Relaxed structures: F-43m ZnSe(110) on Fm-3m ThO2(110)

1 cell of ZnSe(110) on 1 of ThO2(110), with [1-10] along [1-10]; the film is strained by −1.0% and −1.0% in the plane and +0.8% along its normal. The learned potential PET-MAD placed the film on the substrate, for up to three pairs of terminations. DFT then relaxed up to 6 Å on each side of the interface, with the rest of the substrate held and the rest of the film rigid, and the same atoms of each slab alone.

The interface (20 O, 10 Se, 10 Th and 10 Zn atoms), relaxed in r2SCAN+rVV10:
50
Lattice="3.9524 0 0 0 5.5896 0 0 0 51.2" pbc="T T F"
O 0 1.472 6.587
O 0 4.104 6.59
Th 1.982 2.789 6.693
Th 0.002 5.585 8.364
O 1.979 1.411 8.489
O 1.977 4.168 8.489
O 3.951 1.395 10.463
Th 1.978 2.793 10.482
O 3.952 4.188 10.462
Th 0 0 12.433
O 1.976 1.397 12.433
O 1.976 4.192 12.433
O 0 1.397 14.409
Th 1.976 2.795 14.409
O 0 4.192 14.409
Th 0 0 16.385
O 1.976 1.397 16.385
O 1.976 4.192 16.385
O 0 1.397 18.361
Th 1.976 2.795 18.361
O 0 4.192 18.361
Th 0 0 20.319
O 1.976 1.397 20.329
O 1.976 4.191 20.343
O 0 1.413 22.26
Th 1.977 2.766 22.35
O 0 4.207 22.351
O 1.977 1.185 24.004
Th 0.001 0.026 24.182
O 1.977 4.153 24.469
Zn 1.977 3.315 26.258
Se 0.001 2.005 26.506
Se 1.978 4.799 28.301
Zn 0.002 0.617 28.489
Zn 1.979 3.45 30.35
Se 0.003 2.036 30.434
Zn 0.004 0.623 32.401
Se 1.98 4.799 32.401
Se 0.004 2.005 34.413
Zn 1.98 3.418 34.413
Zn 0.004 0.623 36.425
Se 1.98 4.799 36.425
Se 0.004 2.005 38.437
Zn 1.98 3.418 38.437
Zn 0.006 0.612 40.419
Se 1.981 4.779 40.466
Se 0.004 2.009 42.428
Zn 1.982 3.434 42.539
Zn 0.001 0.212 43.991
Se 1.978 4.667 44.632

The strained slab of F-43m ZnSe(110) alone (10 Se and 10 Zn atoms), relaxed in r2SCAN+rVV10:
20
Lattice="3.9524 0 0 0 5.5896 0 0 0 32" pbc="T T F"
Se 0.005 1.865 6.787
Zn 1.979 2.999 7.428
Zn 0.008 0.632 8.879
Se 1.983 4.796 8.992
Se 0.007 1.977 10.954
Zn 1.985 3.399 10.999
Zn 0.007 0.616 12.982
Se 1.983 4.792 12.982
Se 0.007 1.998 14.994
Zn 1.983 3.411 14.994
Zn 0.007 0.616 17.006
Se 1.983 4.792 17.006
Se 0.007 1.998 19.018
Zn 1.983 3.411 19.018
Zn 0.008 0.605 20.999
Se 1.984 4.772 21.047
Se 0.007 2.001 23.009
Zn 1.984 3.427 23.12
Zn 0.003 0.205 24.572
Se 1.981 4.66 25.213
